Relaxed structures from a DFT study of As on S's site at the I2 stacking fault on (0001) in CdS (P63mc)

They can include metastable forms and reference structures, such as a clean host or a free molecule. Learned potentials proposed many of the starting structures, and made any amorphous part.

A guest at one site (AsCd96S95, charge -1), relaxed in r2SCAN:
192
Lattice="12.4917 -7.2121 0 0 14.4242 0 -2.082 -1.202 27.0713" pbc="T T T"
Cd 6.275 -3.618 0.002
Cd 0.008 0.005 0
Cd 4.156 0.005 0
Cd 8.354 -0.019 0.002
Cd 2.082 3.598 0
Cd 10.381 3.594 0.002
Cd 0.004 7.244 0.001
Cd 4.161 7.244 0.002
Cd 8.302 7.194 0.002
S 10.414 -3.608 2.545
S 6.242 3.604 2.545
S 2.082 10.824 2.545
S 6.254 -3.611 2.559
S -0.031 -0.018 2.59
S 4.196 -0.018 2.59
S 8.337 -0.003 2.559
S 2.082 3.643 2.59
S 10.402 3.601 2.559
S -0.001 7.222 2.558
S 4.165 7.222 2.559
S 8.32 7.209 2.559
Cd 2.082 1.203 3.298
Cd 10.402 -6.008 3.385
Cd 4.167 -2.412 3.385
Cd 8.336 -2.408 3.373
Cd 6.254 1.204 3.385
Cd 10.41 1.203 3.385
Cd -0.005 4.815 3.385
Cd 4.17 4.815 3.385
Cd 8.32 4.804 3.372
Cd 2.082 8.424 3.372
Cd 6.246 8.415 3.385
Cd -0.002 12.013 3.385
S 10.402 -6.005 5.945
S 4.165 -2.412 5.945
S 8.328 -2.404 5.932
S 2.082 1.203 5.893
S 6.253 1.207 5.945
S 10.41 1.203 5.941
S -0.007 4.814 5.945
S 4.171 4.813 5.945
S 8.327 4.808 5.932
S 2.082 8.415 5.932
S 6.246 8.415 5.941
S 0 12.012 5.945
Cd 0.01 0.006 6.732
Cd 4.154 0.006 6.732
Cd 2.082 3.595 6.732
Cd 6.25 -3.605 6.763
Cd 10.407 -3.604 6.766
Cd 8.329 -0.003 6.761
Cd 6.249 3.608 6.766
Cd 10.406 3.607 6.762
Cd 0.002 7.216 6.763
Cd 4.162 7.216 6.761
Cd 8.327 7.209 6.762
Cd 2.082 10.815 6.766
S 6.249 -3.606 9.317
S 10.411 -3.605 9.319
S 0.002 0.002 9.294
S 4.162 0.001 9.295
S 8.329 -0.001 9.315
S 2.081 3.605 9.295
S 6.246 3.606 9.319
S 10.407 3.607 9.316
S 0.001 7.216 9.317
S 4.163 7.215 9.315
S 8.327 7.21 9.316
S 2.083 10.819 9.319
Cd 10.415 -6.014 10.132
Cd 4.166 -2.398 10.134
Cd 8.33 -2.404 10.145
Cd 2.082 1.202 10.127
Cd 6.241 1.198 10.132
Cd 10.409 1.203 10.141
Cd 0.006 4.808 10.134
Cd 4.158 4.807 10.133
Cd 8.326 4.808 10.146
Cd 2.083 8.416 10.145
Cd 6.246 8.414 10.141
Cd -0.001 12.027 10.132
S 10.412 -6.011 12.685
S 4.167 -2.403 12.686
S 8.331 -2.403 12.694
S 2.082 1.202 12.679
S 6.244 1.198 12.685
S 10.408 1.204 12.691
S 0.002 4.811 12.686
S 4.16 4.809 12.685
S 8.325 4.807 12.695
S 2.084 8.417 12.694
S 6.246 8.412 12.691
S 0 12.023 12.684
Cd 8.33 -4.809 13.522
Cd 2.084 -1.201 13.52
Cd 6.248 -1.203 13.53
Cd 10.414 -1.199 13.529
Cd 0.002 2.406 13.52
Cd 4.163 2.404 13.518
Cd 8.322 2.401 13.529
Cd 2.082 6.013 13.53
Cd 6.24 6.007 13.529
Cd 10.409 6.01 13.525
Cd -0.001 9.619 13.522
Cd 4.168 9.619 13.529
S 8.326 -4.807 16.066
S 2.086 -1.203 16.065
S 6.251 -1.205 16.075
S 10.411 -1.196 16.074
S 0.001 2.409 16.065
S 4.166 2.406 16.063
S 8.322 2.401 16.074
S 2.082 6.016 16.075
S 6.24 6.007 16.074
S 10.406 6.008 16.069
S 0 9.614 16.066
S 4.17 9.615 16.074
Cd 6.249 -3.607 16.928
Cd 10.407 -3.603 16.909
Cd 0.001 0.001 16.903
Cd 4.169 0.003 16.908
Cd 8.329 -0.001 16.929
Cd 2.087 3.609 16.908
Cd 6.243 3.605 16.927
Cd 10.408 3.601 16.909
Cd 0 7.215 16.928
Cd 4.164 7.214 16.929
Cd 8.322 7.214 16.909
Cd 2.083 10.814 16.909
S 10.398 -3.599 19.446
S 0 0 19.437
S 4.176 0.007 19.446
S 2.094 3.613 19.446
S 10.41 3.592 19.447
S 8.316 7.219 19.447
S 2.082 10.805 19.446
S 6.249 -3.607 19.469
S 8.328 0 19.47
S 6.243 3.605 19.468
S 0 7.215 19.469
S 4.164 7.213 19.47
Cd 8.333 -4.811 20.321
Cd 2.091 -1.207 20.269
Cd 6.244 -1.202 20.315
Cd 10.412 -1.204 20.315
Cd 0.001 2.414 20.269
Cd 4.159 2.401 20.322
Cd 8.328 2.407 20.315
Cd 2.08 6.009 20.315
Cd 6.248 6.009 20.315
Cd 10.401 6.005 20.268
Cd 0 9.622 20.321
Cd 4.164 9.619 20.315
S 2.097 -1.21 22.788
S 0 2.422 22.788
S 10.395 6.002 22.788
S 8.34 -4.815 22.86
S 6.245 -1.205 22.854
S 10.413 -1.2 22.854
S 4.152 2.397 22.86
S 8.325 2.407 22.854
S 2.079 6.012 22.854
S 6.246 6.007 22.854
S 0 9.631 22.86
S 4.167 9.619 22.854
Cd 6.256 -3.612 23.695
Cd 10.437 -3.616 23.704
Cd 0 0 23.699
Cd 4.142 -0.017 23.705
Cd 8.328 0 23.687
Cd 2.055 3.596 23.705
Cd 6.236 3.6 23.696
Cd 10.406 3.635 23.704
Cd 0 7.224 23.695
Cd 4.164 7.212 23.687
Cd 8.351 7.195 23.704
Cd 2.086 10.847 23.704
S 6.271 -3.62 26.242
S 10.403 -3.552 26.243
As 0 0 26.239
S 4.214 -0.021 26.243
S 8.328 0 26.231
S 6.221 3.592 26.242
S 10.367 3.574 26.243
S 2.089 3.66 26.243
S 0 7.241 26.242
S 4.164 7.213 26.232
S 8.278 7.192 26.243
S 2.125 10.786 26.243
Cd 8.369 -4.831 27.05
Cd 4.123 2.381 27.051
Cd 0 9.664 27.05
